Relaxed surfaces of In2Si2O7 (C2/m)

Miller indices refer to the conventional cell with roughly a = 6.6 Å, b = 8.6 Å, c = 4.7 Å, beta = 102.9°. A slab's termination, or an adsorbate's site, needn't be the most stable one. Unless it was free, the lattice is the bulk crystal's, which may come from another functional.

A (110) slab (4 In, 14 O and 4 Si atoms), relaxed in r2SCAN+rVV10:
22
Lattice="4.6985 0 0 0.73 5.3841 0 0 0 23.5723" pbc="T T F"
O 2.192 1.756 7.042
O 4.544 4.861 7.283
In 0.798 3.101 7.732
Si 3.076 0.754 7.985
O 4.182 1.745 8.741
O 2.087 0.184 9.153
O 1.46 3.357 9.699
Si 2.339 4.577 10.336
In 4.712 2.089 10.8
O 3.614 3.935 11.099
O 0.714 0.136 11.323
O 3.255 1.353 12.25
O 1.084 2.939 12.473
In 4.685 4.784 12.772
Si 2.359 2.296 13.236
O 3.238 3.516 13.873
O 1.881 1.305 14.419
O 5.215 5.129 14.831
Si 0.893 0.735 15.588
In 3.901 3.772 15.841
O 4.853 2.012 16.289
O 2.506 5.117 16.53

A (20-1) slab (16 In, 56 O and 16 Si atoms), relaxed in r2SCAN+rVV10 with the first 34 atoms held:
88
Lattice="6.6886 0 0 -2.3119 13.176 0 0 0 26.2218" pbc="T T F"
O 4.519 1.822 11.442
O 3.363 8.41 11.442
Si 3.278 2.864 11.534
Si 2.122 9.452 11.534
In -0.067 2.224 11.626
In 3.331 6.27 11.626
In -1.223 8.812 11.626
In 2.175 12.858 11.626
Si -0.015 5.63 11.717
Si -1.171 12.218 11.717
O 6.589 0.083 11.81
O 5.433 6.671 11.81
O -0.38 4.18 12.374
O 1.35 6.24 12.374
O -1.536 10.768 12.374
O 0.194 12.828 12.374
O 3.026 3.076 13.111
O 1.87 9.664 13.111
O -0.257 1.973 13.847
O 3.545 6.5 13.847
O -1.413 8.561 13.847
O 2.389 13.088 13.847
O -0.538 6.069 14.412
O -1.694 12.657 14.412
Si 6.066 0.523 14.505
Si 4.91 7.111 14.505
In -0.57 3.929 14.596
In 1.564 6.471 14.596
In -1.726 10.517 14.596
In 0.408 13.059 14.596
Si 2.773 3.289 14.687
Si 1.617 9.877 14.687
O 1.532 4.33 14.78
O 0.376 10.918 14.78
O 5.24 0.344 7.349
O 1.824 0.132 7.975
O 5.643 4.81 8.006
O 0.702 6.838 8.033
O 4.578 11.089 8.048
O 1.651 4.253 8.228
O 0.549 10.815 8.185
In 2.622 11.598 8.338
O 3.74 2.407 8.525
Si 0.382 5.337 8.545
Si -0.775 11.837 8.542
Si 4.937 1.24 8.639
O 2.639 9.085 8.601
In 1.6 2.014 8.675
In 3.767 4.521 8.698
In 0.527 8.75 8.687
O 6.274 1.98 9.334
Si 3.683 8.164 9.325
O 3.408 6.597 9.456
O -1.493 8.628 9.478
O 4.353 0.02 9.608
O 0.361 5.328 10.187
O -0.796 11.865 10.185
O 1.9 2.316 10.846
O 3.635 4.319 10.864
O 0.788 8.778 10.872
O 2.495 10.855 10.856
O 4.108 3.962 15.35
O 2.4 1.885 15.366
O 1.26 8.422 15.357
O 2.995 10.424 15.376
O 5.691 0.876 16.036
O 4.534 7.412 16.034
O 0.542 12.72 16.614
O -0.3 4.112 16.744
O 1.488 6.144 16.766
Si 1.212 4.576 16.896
O -1.379 10.761 16.888
In 4.368 3.991 17.535
In 1.128 8.219 17.524
In 3.295 10.727 17.547
O 2.256 3.655 17.621
Si -0.042 11.501 17.582
Si 5.67 0.904 17.68
Si 4.513 7.403 17.677
O 1.155 10.334 17.697
In 2.273 1.143 17.883
O 4.346 1.925 18.037
O 3.244 8.487 17.994
O 0.317 1.651 18.174
O 4.193 5.902 18.188
O -0.748 7.931 18.216
O 3.071 12.609 18.246
O -0.345 12.397 18.873

A (110) slab (6 In, 21 O and 6 Si atoms), relaxed in r2SCAN+rVV10 with the first 17 atoms held:
33
Lattice="4.6985 0 0 0.73 5.3841 0 0 0 28.7464" pbc="T T F"
In 4.698 2.111 10.788
O 0.687 0.156 11.228
O 3.535 3.865 11.217
O 3.281 1.333 12.344
O 1.164 3.008 12.355
In 4.698 4.762 12.784
Si 2.36 2.349 13.231
O 3.281 3.482 13.962
O 1.619 1.489 14.373
O 0.687 4.88 14.784
Si 0.878 0.629 15.516
In 3.968 3.6 15.962
O 4.656 1.645 16.402
O 2.805 5.354 16.391
O 2.551 2.822 17.518
O 5.132 4.497 17.529
In 3.238 0.867 17.958
O 2.223 1.682 7.036
O 4.625 4.836 7.236
In 0.851 3.061 7.695
Si 3.143 0.704 7.967
O 4.226 1.727 8.714
O 2.226 0.092 9.168
O 1.469 3.345 9.664
Si 2.344 4.548 10.336
Si 1.625 3.814 18.41
O 2.5 5.017 19.082
O 1.013 2.886 19.578
O 3.711 1.251 20.032
Si 4.794 2.274 20.78
In 3.117 5.301 21.051
O 4.042 3.527 21.51
O 1.016 1.296 21.711
